Relaxed surfaces of Si3N4 (P63/m)

Miller indices refer to the conventional cell with roughly a = 15.7 Å, c = 2.9 Å. A slab's termination, or an adsorbate's site, needn't be the most stable one. Unless it was free, the lattice is the bulk crystal's, which may come from another functional.

A (30-31) slab (160 N and 120 Si atoms), relaxed in r2SCAN:
280
Lattice="15.5234 0 0 7.7617 16.0237 0 0 0 27.3574" pbc="T T F"
N 18.241 8.986 6.927
N 16.125 11.248 7.031
N 10.318 8.987 7.081
Si 4.128 8.341 7.568
Si 11.775 8.542 7.551
Si 17.177 9.922 7.724
N 14.389 2.084 7.882
N 5.792 7.501 7.866
Si 14.466 10.428 7.888
N 5.329 4.499 8.041
N 3.568 6.697 7.978
N 11.792 6.89 8.009
N 6.378 1.798 8.093
Si 15.804 12.485 8.06
N 15.587 9.223 8.175
N 7.758 9.73 8.165
N 12.862 9.718 8.206
N 14.593 6.577 8.31
N 4.895 9.727 8.347
N 12.501 4.356 8.362
Si 9.314 9.347 8.376
Si 5.149 6.039 8.525
N 14.198 12.079 8.482
Si 6.429 8.918 8.645
Si 15.605 1.398 8.653
Si 13.126 5.947 8.71
Si 5.525 3.086 8.813
Si 17.74 6.369 8.794
Si 10.349 6.561 8.841
Si 13.447 3.011 8.882
Si 6.384 0.597 9.146
Si 9.276 0.715 9.11
Si 11.022 3.565 9.072
Si 15.266 7.837 9.148
N 7.78 15.807 9.121
N 3.879 2.342 9.2
Si 2.559 3.277 9.227
N 15.608 15.746 9.243
N 11.987 2.215 9.336
N 17.915 10.618 9.277
N 9.021 13.325 9.251
N 16.651 13.155 9.356
N 10.634 15.727 9.443
N 18.361 15.85 9.416
N 9.34 2.416 9.456
N 16.64 2.471 9.483
N 9.421 7.763 9.487
N 10.226 10.426 9.514
N 17.814 4.893 9.591
N 10.207 5.044 9.578
N 16.871 7.47 9.678
Si 19.502 10.048 9.703
Si 11.902 10.078 9.73
Si 9.31 14.871 9.83
Si 7.715 12.708 9.931
Si 21.947 15.342 9.983
Si 3.68 0.876 10.228
Si 14.11 12.084 10.215
Si 11.539 0.893 10.321
Si 17.096 11.684 10.309
Si 15.848 14.38 10.303
N 14.209 3.575 10.403
N 5.261 6.108 10.389
N 6.119 3.33 10.517
N 12.985 6.123 10.491
N 6.419 8.746 10.482
N 5.406 0.622 10.563
N 14.539 8.46 10.644
N 19.273 8.52 10.6
N 11.778 8.586 10.61
N 15.499 11.117 10.684
N 7.748 11.234 10.695
N 12.661 11.319 10.689
N 22.128 13.827 10.699
N 13.116 0.302 10.83
N 20.404 11.087 10.785
N 14.321 13.675 10.841
Si 15.707 2.967 10.915
Si 10.135 8.07 11.044
Si 9.397 10.779 10.973
Si 5.204 7.685 11.091
Si 17.738 7.991 11.069
Si 9.162 2.357 11.204
Si 13.115 7.681 11.178
Si 6.406 10.288 11.209
Si 5.383 4.66 11.322
Si 10.321 5.016 11.332
Si 13.325 4.708 11.377
Si 17.905 4.98 11.359
Si 6.171 1.907 11.484
Si 15.319 9.666 11.589
N 8.907 15.023 11.607
N 7.818 1.384 11.749
N 15.514 1.485 11.738
N 10.674 1.559 11.724
N 3.74 4.047 11.735
N 11.752 4.089 11.709
N 17.973 12.222 11.726
N 2.895 1.319 11.814
N 16.638 14.766 11.799
N 16.527 4.122 11.881
N 9.119 3.929 11.955
N 10.211 6.607 12.005
N 17.906 6.556 12.011
N 16.899 9.149 12.03
N 9.413 9.325 11.97
N 10.194 11.969 11.982
Si 13.974 0.879 12.248
Si 11.885 11.612 12.219
Si 19.525 11.554 12.182
Si 7.477 14.263 12.225
Si 1.411 0.556 12.31
Si 14.15 13.674 12.589
Si 3.635 2.6 12.711
Si 11.524 2.658 12.731
Si 17.09 13.337 12.719
Si 15.822 15.996 12.726
N 6.097 4.931 12.917
N 14.139 5.096 12.873
N 5.29 7.664 12.879
N 13.124 7.697 12.917
N 5.335 2.253 12.971
N 6.407 10.309 12.965
N 14.534 10.093 13.078
N 19.277 10.102 13.133
N 11.774 10.157 13.132
N 15.533 12.729 13.134
N 7.751 12.839 13.121
N 12.674 12.902 13.1
N 13.07 2.001 13.205
N 20.402 12.636 13.224
N 22.157 15.47 13.152
Si 15.698 4.53 13.335
N 14.322 15.246 13.296
Si 17.718 9.543 13.507
Si 10.15 9.598 13.531
Si 9.374 12.34 13.463
Si 5.18 9.236 13.605
Si 13.13 9.263 13.622
Si 9.103 3.923 13.691
Si 17.917 6.553 13.736
Si 6.42 11.892 13.667
Si 5.373 6.217 13.826
Si 10.343 6.58 13.753
Si 6.149 3.476 13.894
Si 13.329 6.272 13.851
Si 15.349 11.286 14.022
N 1.201 0.57 14.062
N 10.645 3.18 14.133
N 8.889 0.346 14.206
N 7.772 2.977 14.236
N 15.514 3.087 14.223
N 3.749 5.659 14.225
N 11.77 5.713 14.225
N 17.976 13.815 14.152
N 2.85 2.914 14.257
N 16.512 5.723 14.28
N 9.117 5.507 14.393
N 17.923 8.119 14.441
N 9.426 10.885 14.441
N 10.188 13.563 14.386
N 10.233 8.151 14.478
N 16.907 10.72 14.484
Si 13.956 2.479 14.638
Si 11.888 13.216 14.646
Si 19.522 13.158 14.626
Si 22.987 15.843 14.632
Si 1.373 2.142 14.769
Si 14.113 15.26 15.048
Si 8.046 1.553 15.133
Si 3.638 4.204 15.139
Si 17.072 14.937 15.11
Si 11.521 4.262 15.176
N 14.148 6.667 15.327
N 13.141 9.26 15.346
N 5.329 3.846 15.375
N 6.11 6.491 15.387
N 5.312 9.209 15.352
N 6.404 11.887 15.403
N 14.52 11.694 15.477
N 12.628 14.496 15.544
N 14.409 1.049 15.558
N 13.073 3.594 15.631
N 19.295 11.727 15.648
N 11.784 11.769 15.623
N 15.533 14.331 15.62
N 20.373 14.257 15.634
N 7.706 14.432 15.608
N 6.617 0.793 15.751
Si 15.728 6.15 15.769
Si 9.352 13.909 15.874
Si 13.142 10.835 15.998
Si 20.726 10.799 16.026
Si 17.722 11.108 15.98
Si 10.14 11.156 16.035
Si 9.117 5.528 16.148
Si 17.932 8.134 16.179
Si 21.884 13.459 16.153
Si 5.389 7.746 16.313
Si 13.309 7.824 16.288
Si 10.319 8.13 16.266
Si 6.127 5.037 16.384
Si 15.339 12.849 16.442
N 1.202 2.141 16.516
N 17.93 15.514 16.528
N 10.643 4.729 16.572
N 8.919 1.989 16.658
N 2.863 4.497 16.668
N 7.776 4.581 16.662
N 15.548 4.698 16.674
N 3.746 7.23 16.748
N 16.508 7.356 16.713
N 11.774 7.296 16.758
N 9.405 12.486 16.84
N 10.117 15.194 16.794
N 9.105 7.07 16.876
N 18.062 9.693 16.867
Si 13.951 4.131 17.048
N 10.262 9.708 16.969
N 16.838 12.241 16.954
Si 19.508 14.923 17.036
Si 15.199 1.436 17.055
Si 16.937 3.732 17.143
Si 11.843 14.94 17.129
Si 9.099 0.473 17.374
Si 7.809 3.108 17.427
Si 6.213 0.945 17.528
Si 3.622 5.738 17.627
Si 11.545 5.768 17.654
N 14.176 8.346 17.68
N 5.298 5.39 17.843
N 5.317 10.772 17.78
N 13.232 10.923 17.766
N 4.889 0.089 17.914
N 6.103 8.053 17.871
N 14.407 13.344 17.874
N 21.707 13.4 17.901
N 20.447 15.99 17.941
N 14.396 2.661 18.001
N 19.06 13.601 18.021
N 15.439 0.07 18.114
N 6.503 2.491 18.106
N 13.132 5.198 18.08
Si 12.964 12.539 18.13
N 7.744 0.009 18.236
Si 15.781 7.978 18.209
N 11.644 13.473 18.158
Si 21.771 15.101 18.248
Si 9.139 15.219 18.212
Si 20.024 12.251 18.285
Si 5.174 9.255 18.516
Si 9.998 12.729 18.544
Si 17.6 12.805 18.475
Si 13.306 9.447 18.564
Si 17.92 9.869 18.648
Si 9.094 6.897 18.712
Si 15.442 14.418 18.704
Si 10.374 9.776 18.832
N 16.848 3.737 18.876
N 10.628 6.088 19.01
Si 6.209 6.469 18.982
N 16.454 9.239 19.047
N 18.546 11.46 18.995
N 7.765 6.086 19.193
N 18.185 6.098 19.152
N 15.46 6.593 19.183
Si 15.243 3.331 19.298
N 19.255 8.926 19.348
N 10.194 11.316 19.316
N 9.145 14.018 19.264
N 11.955 9.119 19.379
Si 16.58 5.388 19.469
N 9.731 8.315 19.492
N 16.658 13.732 19.476
Si 13.87 5.894 19.633
Si 3.748 7.274 19.807
Si 11.395 7.475 19.789
N 14.922 4.567 20.326
N 5.206 6.828 20.277
N 12.806 6.83 20.431

A (12-31) slab (160 N and 120 Si atoms), relaxed in r2SCAN:
280
Lattice="15.7931 0 0 -6.5593 15.223 0 0 0 27.7666" pbc="T T F"
N 3.617 6.936 6.796
N 0.426 14.54 6.882
N 7.588 4.536 7.25
Si 4.94 6.15 7.184
N 5.985 2.016 7.272
N 1.658 12.013 7.508
N 4.867 4.489 7.556
N 1.886 9.205 7.603
Si 0.58 13.174 7.722
Si 6.341 0.512 7.825
Si 6.42 3.458 7.839
N 6.277 6.969 7.922
N 15.322 0.198 7.951
Si 2.851 7.844 7.959
Si 7.552 5.845 8.163
N 11.85 7.322 8.334
Si 1.792 10.695 8.439
Si -5.743 14.609 8.426
N -1.84 15.121 8.431
Si -2.417 6.825 8.524
N 10.883 10.377 8.513
Si 3.621 4.112 8.585
N 1.411 7.097 8.627
Si 0.491 8.52 8.582
N -3.057 12.6 8.614
Si 3.546 0.97 8.672
N 0.269 4.51 8.7
N 9.902 12.965 8.777
N 13.743 2.556 8.893
N 13.29 5.151 8.86
N 2.059 0.326 9.132
N -1.188 7.857 9.081
Si -4.376 11.844 9.149
Si 14.638 1.105 9.156
N 3.554 2.577 9.213
Si -1.19 4.021 9.266
N 4.065 8.244 9.313
N 0.344 10.068 9.323
N -0.272 13.21 9.333
Si -1.972 13.584 9.33
N 7.236 0.619 9.419
Si 9.639 9.852 9.356
Si 1.182 5.652 9.473
Si 5.589 7.476 9.494
N 2.875 5.173 9.622
N 6.619 3.417 9.703
N 13.211 0.402 9.8
Si 12.313 1.819 9.774
N 8.052 5.915 9.791
Si 11.25 7.667 9.83
N 9.58 8.233 9.796
N 2.983 10.859 9.807
Si 8.64 12.563 9.8
Si 11.962 4.88 9.872
N 5.068 13.38 9.919
Si 3.802 14.397 9.889
N 2.319 13.648 10.231
Si 0.71 14.308 10.212
N 10.67 0.851 10.332
N 5.421 5.917 10.308
N 6.778 8.349 10.412
N 8.764 10.967 10.359
Si 6.749 1.866 10.464
N 11.77 3.344 10.529
Si 3.458 9.349 10.511
N -0.102 1.474 10.562
Si 6.802 4.881 10.56
Si 8.276 7.44 10.576
Si 1.412 0.722 10.74
Si 6.239 14.259 10.731
N 11.251 6.111 10.77
Si -1.802 8.172 10.75
N -3.497 8.669 10.849
N 7.827 13.524 10.912
Si 3.849 2.465 10.976
Si 3.906 5.484 10.968
Si 0.608 9.951 10.978
N -4.492 11.856 10.974
Si 2.546 12.062 10.956
N 5.141 1.39 11.083
N -1.072 4.079 11.054
N 0.785 6.177 11.133
N -2.493 13.964 11.067
N 1.945 8.796 11.172
N -1.963 6.62 11.54
N -5.345 14.414 11.472
N 2.468 1.728 11.639
N 4.116 3.969 11.744
N -0.817 9.246 11.683
Si 9.909 11.197 11.75
N 1.066 11.438 11.739
Si -3.95 13.315 11.74
Si -0.702 2.571 11.759
Si -0.644 5.544 11.813
N 4.64 9.613 11.833
N 7.747 1.956 11.919
N 0.173 14.595 11.865
Si -1.505 15.081 11.929
Si 1.78 7.307 11.984
Si 6.16 8.796 11.99
Si 10.757 0.62 12.084
N 3.357 6.616 12.123
Si 12.174 3.137 12.223
N 7.212 4.74 12.246
Si 12.258 6.219 12.22
Si 8.957 13.908 12.199
N 13.543 2.072 12.32
N 8.558 7.276 12.28
N 5.679 14.879 12.305
N 10.149 9.637 12.398
N 3.592 12.23 12.367
Si 11.759 9.006 12.462
Si 7.807 0.401 12.736
N 2.853 14.974 12.76
N 5.96 7.278 12.856
N 9.357 12.362 12.903
N 10.981 2.115 12.963
Si 7.293 3.187 13.033
N 12.305 4.67 13.026
N 7.316 9.681 12.952
N 0.378 2.771 13.116
Si 7.345 6.266 13.061
Si 8.829 8.788 13.101
Si 4.039 10.692 13.063
Si 13.348 0.572 13.241
Si 1.934 2.04 13.257
N 11.77 7.455 13.307
Si -1.304 9.485 13.325
Si 4.383 3.809 13.446
N -2.981 10.013 13.397
N 8.325 14.995 13.391
N -0.403 5.418 13.532
Si 4.432 6.817 13.463
Si 1.178 11.288 13.461
N -3.892 13.18 13.498
Si 3.069 13.423 13.511
N 4.55 0.115 13.6
N 5.707 2.762 13.638
N 1.284 7.641 13.624
N 2.527 10.176 13.721
N 1.752 0.547 14.045
N 2.995 3.081 14.142
N -1.428 7.961 14.129
N 4.682 5.305 14.234
N -0.271 10.608 14.167
Si -0.153 3.905 14.304
Si -0.104 6.914 14.32
Si -5.35 12.522 14.255
N 1.612 12.766 14.268
Si -3.458 14.658 14.305
N 7.26 0.709 14.369
Si 5.583 1.237 14.442
N 5.188 10.951 14.375
N 8.303 3.267 14.459
Si 2.345 8.682 14.51
Si 6.724 10.151 14.526
Si 0.24 0.03 14.703
Si 11.243 1.934 14.665
Si 12.727 4.457 14.706
N 7.767 6.053 14.741
Si -3.014 7.535 14.734
N 3.901 7.952 14.65
N 12.757 1.042 14.815
N 9.091 8.608 14.804
N 14.113 3.445 14.91
N 4.156 13.583 14.864
Si -3.528 10.321 15.03
N 10.66 10.972 15.006
Si 8.313 1.717 15.305
N 9.923 1.086 15.369
N 6.53 8.65 15.446
N -5.872 13.715 15.399
N 11.515 3.446 15.487
Si 7.815 4.503 15.546
N 12.86 5.983 15.521
Si 7.898 7.586 15.544
N 7.834 11.066 15.461
N 0.922 4.106 15.644
Si 4.556 12.037 15.568
Si 9.315 10.102 15.683
Si 13.912 1.926 15.776
Si 2.5 3.415 15.783
N -3.468 8.767 15.848
Si -0.775 10.864 15.837
N -0.361 1.109 15.934
N -2.453 11.351 15.902
Si 4.923 5.178 15.953
N 0.164 6.754 16.022
Si 4.981 8.152 16.007
Si 1.67 12.631 16.026
N -3.346 14.508 16.028
Si 3.604 14.748 16.017
N 5.097 1.477 16.083
N 1.811 8.995 16.127
N 6.242 4.103 16.226
N 3.065 11.531 16.295
N 2.334 1.927 16.595
N 3.495 4.545 16.634
N 5.351 6.644 16.712
N -0.862 9.332 16.684
N 0.213 11.982 16.7
Si 3.671 0.772 16.789
Si 0.373 5.239 16.799
Si 0.431 8.257 16.791
Si -4.826 13.884 16.81
N 2.212 14.089 16.792
N 7.777 2.054 16.918
N 5.685 12.421 16.854
Si 6.081 2.551 17.016
N 8.822 4.612 16.997
Si 2.867 10.001 17.027
Si 7.274 11.687 17.036
Si 11.796 3.283 17.191
Si 13.27 5.842 17.206
N 8.302 7.379 17.238
N 4.381 9.249 17.205
Si 0.821 1.374 17.255
Si -2.47 8.857 17.303
N 13.294 2.373 17.354
N 9.403 9.871 17.434
N 4.749 14.978 17.407
N -1.141 4.806 17.459
N -4.599 12.298 17.535
Si -2.99 11.637 17.555
N 8.445 12.566 17.847
Si 8.823 3.056 17.937
Si 8.11 5.842 17.895
Si 9.711 11.548 17.877
N 10.492 2.489 17.971
N 12.02 4.808 17.976
Si 7.759 8.903 17.993
N 6.861 10.321 17.967
Si 4.873 13.383 17.966
N -5.263 15.087 17.959
N 1.404 5.55 18.144
N -2.34 7.306 18.064
Si -1.309 3.247 18.273
Si 3.097 5.071 18.293
N -2.957 10.104 18.347
N 3.935 0.655 18.443
Si 10.433 0.871 18.411
Si -0.308 12.361 18.436
N -2.008 12.736 18.433
N 0.214 2.478 18.454
Si 5.469 6.701 18.501
N 0.725 8.145 18.553
Si 5.435 9.617 18.611
N 2.22 10.397 18.635
Si 2.096 14.102 18.617
N 5.467 2.865 18.686
N 6.783 5.572 18.907
N 6.329 8.166 18.874
N 3.611 12.981 18.989
N 2.868 3.626 19.14
N 4.01 6.212 19.066
Si 0.733 9.752 19.094
Si 3.788 2.202 19.184
Si 6.696 3.898 19.243
Si 0.658 6.61 19.181
N 0.777 13.345 19.153
Si 2.487 0.028 19.327
N 9.189 0.345 19.253
N -0.44 10.825 19.336
Si 3.462 11.337 19.34
N 8.222 3.401 19.433
Si 12.52 4.878 19.604
Si 1.428 2.878 19.808
N 13.795 3.754 19.845
N 4.751 10.525 19.816
Si -2.141 7.264 19.928
Si -2.061 10.211 19.942
Si -2.86 12.772 20.045
N 2.393 1.518 20.164
N -0.588 6.233 20.21
N -3.938 13.933 20.259
N 12.484 6.187 20.517
N -1.706 8.706 20.495
Si -0.661 4.573 20.583
N -2.706 11.405 20.884
N 0.662 3.787 20.971

A (12-31) slab (160 N and 120 Si atoms), relaxed in r2SCAN:
280
Lattice="15.7931 0 0 -6.5593 15.223 0 0 0 27.7666" pbc="T T F"
N 3.781 6.8 6.914
N 6.162 2.029 7.14
N 6.822 4.997 7.126
Si 5.214 5.991 7.219
N 9.095 6.91 7.196
N 1.933 9.25 7.534
N 4.592 4.347 7.588
Si 10.437 6.196 7.732
Si 6.187 3.556 7.796
N 15.278 0.217 7.938
Si 7.722 6.263 7.887
N 6.263 7.242 7.925
Si 2.96 7.781 7.929
Si 6.135 0.754 8.103
N 10.674 4.684 8.286
N 11.76 7.326 8.33
N -1.909 15.139 8.299
Si -5.835 14.566 8.425
N 10.856 10.368 8.496
Si 3.338 4.071 8.581
Si -2.439 6.789 8.559
N 1.405 7.168 8.578
Si 0.391 8.497 8.563
N -3.158 12.661 8.577
Si 3.421 0.923 8.703
N 0.257 4.571 8.686
Si 1.877 10.448 8.669
N 9.807 12.929 8.765
N 13.761 2.606 8.891
N 13.309 5.221 9.01
N 1.988 0.237 9.149
N -1.261 7.921 9.065
Si -4.436 11.844 9.13
Si 14.622 1.144 9.152
N 3.433 2.52 9.233
Si -1.207 4.084 9.299
N 4.033 8.279 9.349
Si 9.614 9.822 9.332
N 0.359 10.07 9.343
N -0.354 13.21 9.345
Si -1.98 13.517 9.318
N 7.223 0.607 9.396
Si 5.602 7.527 9.445
Si 1.144 5.717 9.477
N 6.609 3.427 9.605
Si 11.646 4.779 9.622
N 2.775 5.176 9.681
N 7.992 5.96 9.687
N 13.185 0.448 9.794
Si 12.315 1.891 9.762
N 3.012 10.907 9.835
Si 8.572 12.518 9.813
N 9.595 8.254 9.9
N 5.038 13.409 9.901
Si 3.772 14.429 9.915
Si 11.212 7.641 9.973
N 5.378 5.937 10.241
N 2.285 13.637 10.18
Si 0.638 14.225 10.159
N 10.617 0.86 10.34
Si 6.805 4.946 10.427
N 6.765 8.379 10.438
N 8.744 10.933 10.362
Si 6.759 1.921 10.458
N -0.106 1.477 10.56
N 11.802 3.343 10.568
Si 8.24 7.412 10.555
Si 3.491 9.326 10.579
Si 6.211 14.296 10.715
Si 1.376 0.69 10.763
N 11.283 6.089 10.777
Si -1.808 8.166 10.805
Si 3.897 5.494 10.94
N -3.488 8.672 10.869
N 7.776 13.509 10.91
N 5.139 1.387 11.02
Si 3.821 2.453 10.968
Si 0.592 9.97 11.05
N -4.516 11.842 10.955
Si 2.527 12.123 11.005
N -2.553 13.991 11.039
N -1.003 4.09 11.078
N 0.732 6.286 11.108
N 1.941 8.845 11.194
N -5.393 14.385 11.483
N -1.942 6.643 11.589
N 2.47 1.674 11.652
N 4.084 3.964 11.721
N -0.83 9.274 11.705
Si 9.898 11.159 11.741
Si -3.986 13.304 11.721
Si -0.688 2.576 11.772
Si -0.636 5.562 11.836
N 1.061 11.464 11.76
N 0.168 14.61 11.833
N 7.747 1.977 11.89
N 4.645 9.641 11.861
Si -1.514 15.071 11.89
Si 1.769 7.332 11.993
Si 6.171 8.794 12
Si 10.749 0.658 12.081
N 3.334 6.626 12.109
Si 12.207 3.154 12.219
N 7.176 4.749 12.166
Si 12.261 6.179 12.202
Si 8.912 13.869 12.2
N 13.572 2.074 12.344
N 8.534 7.263 12.272
N 5.664 14.9 12.293
N 10.159 9.621 12.428
N 3.591 12.262 12.379
Si 11.759 8.98 12.508
Si 7.799 0.411 12.703
N 2.844 14.987 12.744
N 5.932 7.276 12.849
N 9.339 12.326 12.896
N 10.996 2.136 12.966
Si 7.284 3.23 12.997
Si 7.321 6.254 13.029
N 7.32 9.683 12.957
N 0.397 2.758 13.131
N 12.352 4.67 13.053
Si 8.821 8.762 13.1
Si 4.05 10.724 13.086
Si 13.34 0.58 13.237
Si 1.936 2.013 13.26
N 11.797 7.427 13.326
Si 4.367 3.806 13.419
Si -1.305 9.484 13.371
N -2.978 10.002 13.428
N 8.303 14.96 13.394
N -0.348 5.423 13.545
Si 4.411 6.821 13.454
Si 1.18 11.313 13.5
N -3.901 13.152 13.48
Si 3.076 13.462 13.53
N 4.545 0.107 13.571
N 5.696 2.759 13.594
N 1.272 7.682 13.624
N 2.532 10.207 13.724
N 1.747 0.515 14.043
N 3.008 3.041 14.143
N 4.627 5.299 14.222
N -1.417 7.964 14.173
N -0.266 10.616 14.195
Si -5.356 12.483 14.236
N 7.257 0.72 14.338
Si -0.132 3.902 14.313
Si -0.088 6.917 14.347
N 1.621 12.793 14.287
Si -3.461 14.633 14.267
Si 5.584 1.239 14.396
N 8.275 3.296 14.441
N 5.21 10.986 14.373
Si 2.343 8.71 14.506
Si 6.732 10.142 14.53
N 3.882 7.965 14.636
Si 11.252 1.96 14.666
Si 12.752 4.469 14.738
N 7.72 6.053 14.714
Si -6.33 15.221 14.681
N 12.752 1.039 14.81
Si -3.005 7.492 14.769
N 9.076 8.587 14.8
N 14.14 3.447 14.918
N 4.174 13.619 14.871
N 10.669 10.958 15.023
Si -3.52 10.312 15.063
N 9.913 1.101 15.339
Si 8.313 1.743 15.259
N 6.501 8.648 15.423
N -5.871 13.683 15.387
N 11.538 3.459 15.495
Si 7.865 7.569 15.547
N 7.849 11.046 15.473
Si 7.811 4.543 15.564
N 12.896 5.973 15.6
Si 4.6 12.076 15.567
N 0.945 4.097 15.657
Si 9.323 10.065 15.686
Si 13.901 1.929 15.766
Si 2.51 3.391 15.774
N -0.366 1.081 15.906
Si 4.915 5.161 15.931
N -3.468 8.746 15.876
Si -0.766 10.874 15.877
N -2.448 11.336 15.934
N 0.195 6.759 16.046
Si 4.967 8.147 15.994
Si 1.706 12.641 16.046
N -3.341 14.482 16.006
Si 3.615 14.786 16.025
N 5.109 1.449 16.061
N 1.809 9.048 16.115
N 6.221 4.08 16.177
N 3.112 11.56 16.283
N 2.338 1.878 16.572
Si 3.687 0.753 16.717
N 3.547 4.437 16.658
N 5.282 6.632 16.689
N -0.86 9.335 16.747
N 0.273 11.955 16.727
Si 0.382 5.229 16.826
Si 0.458 8.27 16.799
Si -4.807 13.823 16.762
N 2.236 14.104 16.812
N 7.767 2.05 16.898
N 5.737 12.437 16.856
Si 6.087 2.556 16.961
N 8.789 4.634 16.989
Si 2.903 10.033 17.004
Si 7.302 11.65 17.051
Si 0.788 1.397 17.188
Si 11.832 3.311 17.211
N 8.27 7.38 17.199
N 4.385 9.246 17.206
N 13.307 2.344 17.328
Si 13.267 5.776 17.34
Si -2.48 8.802 17.309
N 9.456 9.863 17.426
N 4.769 15.012 17.404
N -1.098 4.786 17.526
Si -2.919 11.72 17.608
N -4.565 12.309 17.587
Si 8.861 3.081 17.793
N 10.477 2.469 17.866
Si 9.741 11.516 17.851
N 8.475 12.537 17.865
N -5.292 15.039 17.931
Si 7.758 8.831 18.005
N 6.887 10.274 17.972
Si 4.941 13.427 17.954
N 12.08 4.762 18.079
N 1.504 5.546 18.086
Si 8.426 5.943 18.145
N -2.33 7.296 18.162
Si -1.323 3.195 18.322
Si 3.135 5.005 18.289
N 3.92 0.653 18.424
Si 10.459 0.901 18.434
N 0.246 2.444 18.417
N -2.944 10.116 18.37
Si -0.3 12.429 18.449
N -1.926 12.735 18.421
Si 5.486 6.638 18.468
N 0.846 8.203 18.533
Si 5.45 9.579 18.615
N 2.291 10.485 18.618
Si 2.155 14.102 18.636
N 5.54 2.801 18.701
N 6.763 5.502 18.757
N 6.311 8.117 18.876
N 3.706 13.016 19.001
Si 2.402 0.274 19.098
N 4.022 6.152 19.08
Si 0.858 9.799 19.063
Si 3.889 2.225 19.203
N 2.874 3.555 19.188
Si 6.718 3.933 19.208
Si 0.941 6.651 19.186
N 0.878 13.284 19.19
N 9.216 0.354 19.27
Si 3.554 11.38 19.342
N 8.312 3.396 19.437
N 9.398 6.038 19.48
N -0.371 10.807 19.467
Si -1.856 9.969 19.664
Si 1.319 2.941 19.837
N 13.81 3.48 19.842
N 4.794 10.506 19.829
Si 12.35 4.459 19.88
Si 9.636 4.526 20.035
Si -1.908 7.167 19.971
N 2.346 1.472 20.233
N -0.313 6.376 20.179
Si -0.935 4.732 20.547
N 10.978 3.812 20.57
N 13.25 5.725 20.641
N -1.883 8.693 20.627
N 0.498 3.923 20.852
